Relaxed structures: Y7Au2Te2

In Y7Au2Te2, one Te atom in 6 (8-fold site) was replaced by Cl or Se. All runs used one cell of 33 atoms, in which the atoms and the lattice relaxed.

Cl substituting for Te (8-fold site) in Y7Au2Te2 (Imm2), 1 in 6, relaxed in r2SCAN:
{"group": "Imm2", "cell": {"a": 12.124, "b": 15.599, "c": 9.779}, "sites": [["Au", "4d", 0, 0.2595, 0.746], ["Au", "8e", 0.1673, 0.239, 0.2461], ["Cl", "2a", 0, 0, 0.8762], ["Te", "2b", 0, 0.5, 0.0077], ["Te", "4c", 0.1673, 0, 0.507], ["Te", "4c", 0.1678, 0.5, 0.4078], ["Y", "2b", 0, 0.5, 0.6653], ["Y", "4c", 0.1724, 0, 0.1662], ["Y", "4d", 0, 0.1387, 0.4042], ["Y", "4d", 0, 0.183, 0.0499], ["Y", "4d", 0, 0.3736, 0.2541], ["Y", "8e", 0.1655, 0.3594, 0.9063], ["Y", "8e", 0.1658, 0.1253, 0.7552], ["Y", "8e", 0.1674, 0.316, 0.5477]]}

Cl substituting for Te (8-fold site) in Y7Au2Te2 (Imm2), 1 in 6, relaxed in PBEsol:
{"group": "Imm2", "cell": {"a": 11.948, "b": 15.412, "c": 9.615}, "sites": [["Au", "4d", 0, 0.2603, 0.7459], ["Au", "8e", 0.1674, 0.2381, 0.2434], ["Cl", "2a", 0, 0, 0.8839], ["Te", "2b", 0, 0.5, 0.0054], ["Te", "4c", 0.1669, 0.5, 0.4088], ["Te", "4c", 0.1673, 0, 0.5051], ["Y", "2b", 0, 0.5, 0.6687], ["Y", "4c", 0.172, 0, 0.1689], ["Y", "4d", 0, 0.1392, 0.4072], ["Y", "4d", 0, 0.1807, 0.0474], ["Y", "4d", 0, 0.3746, 0.2527], ["Y", "8e", 0.1656, 0.1237, 0.7546], ["Y", "8e", 0.1659, 0.3587, 0.9097], ["Y", "8e", 0.1663, 0.3162, 0.5451]]}

Se substituting for Te (8-fold site) in Y7Au2Te2 (Imm2), 1 in 6, relaxed in r2SCAN:
{"group": "Imm2", "cell": {"a": 12.153, "b": 15.555, "c": 9.747}, "sites": [["Au", "4d", 0, 0.2383, 0.253], ["Au", "8e", 0.1682, 0.2602, 0.7564], ["Se", "2b", 0, 0.5, 0.0907], ["Te", "2a", 0, 0, 0.9945], ["Te", "4c", 0.1665, 0.5, 0.4933], ["Te", "4c", 0.1666, 0, 0.5933], ["Y", "2a", 0, 0, 0.3365], ["Y", "4c", 0.1625, 0.5, 0.8425], ["Y", "4d", 0, 0.1262, 0.7461], ["Y", "4d", 0, 0.3185, 0.9516], ["Y", "4d", 0, 0.3609, 0.5976], ["Y", "8e", 0.1624, 0.3766, 0.2415], ["Y", "8e", 0.1658, 0.1846, 0.4532], ["Y", "8e", 0.167, 0.1401, 0.0944]]}

Se substituting for Te (8-fold site) in Y7Au2Te2 (Imm2), 1 in 6, relaxed in PBEsol:
{"group": "Imm2", "cell": {"a": 11.97, "b": 15.398, "c": 9.583}, "sites": [["Au", "4d", 0, 0.2625, 0.7459], ["Au", "8e", 0.1685, 0.2393, 0.2421], ["Se", "2a", 0, 0, 0.9124], ["Te", "2b", 0, 0.5, 0.0036], ["Te", "4c", 0.1664, 0.5, 0.4078], ["Te", "4c", 0.1667, 0, 0.5038], ["Y", "2b", 0, 0.5, 0.6667], ["Y", "4c", 0.1628, 0, 0.1614], ["Y", "4d", 0, 0.1399, 0.4055], ["Y", "4d", 0, 0.1805, 0.0467], ["Y", "4d", 0, 0.3749, 0.2526], ["Y", "8e", 0.1615, 0.1219, 0.7575], ["Y", "8e", 0.1654, 0.3159, 0.5444], ["Y", "8e", 0.167, 0.3591, 0.9089]]}
